Relaxed surfaces of ScGa (Cmcm)

Miller indices refer to the conventional cell with roughly a = 4.0 Å, b = 10.2 Å, c = 3.9 Å. A slab's termination, or an adsorbate's site, needn't be the most stable one. Unless it was free, the lattice is the bulk crystal's, which may come from another functional.

A (010) slab (6 Ga and 6 Sc atoms, net moment 1 μB), relaxed in r2SCAN:
12
Lattice="3.8763 0 0 0 4.0393 0 0 0 27.884" pbc="T T F"
Sc 0.969 0 7.575
Ga 2.907 2.02 7.98
Ga 0.969 2.02 9.659
Sc 2.907 0 10.264
Sc 0.969 2.02 12.542
Ga 2.907 0 13.122
Ga 0.969 0 14.762
Sc 2.907 2.02 15.342
Sc 0.969 0 17.62
Ga 2.907 2.02 18.225
Ga 0.969 2.02 19.904
Sc 2.907 0 20.309

A (111) slab (8 Ga and 8 Sc atoms, net moment 0.9 μB), relaxed in r2SCAN:
16
Lattice="5.4733 0 0 1.4905 5.3963 0 0 0 23.9065" pbc="T T F"
Ga 5.476 0.419 7.51
Sc 1.307 3.033 7.733
Sc 4.203 5.238 8.227
Ga 4.028 2.362 8.262
Ga 5.47 3.355 10.161
Sc 5.296 0.506 10.356
Sc 2.688 2.64 10.866
Ga 3.98 5.181 11.056
Ga 3.985 0.733 12.851
Sc 5.278 3.275 13.04
Sc 1.179 0.011 13.551
Ga 2.495 2.559 13.745
Ga 3.938 3.552 15.644
Sc 3.762 0.676 15.68
Sc 1.185 2.881 16.173
Ga 0.999 0.098 16.396
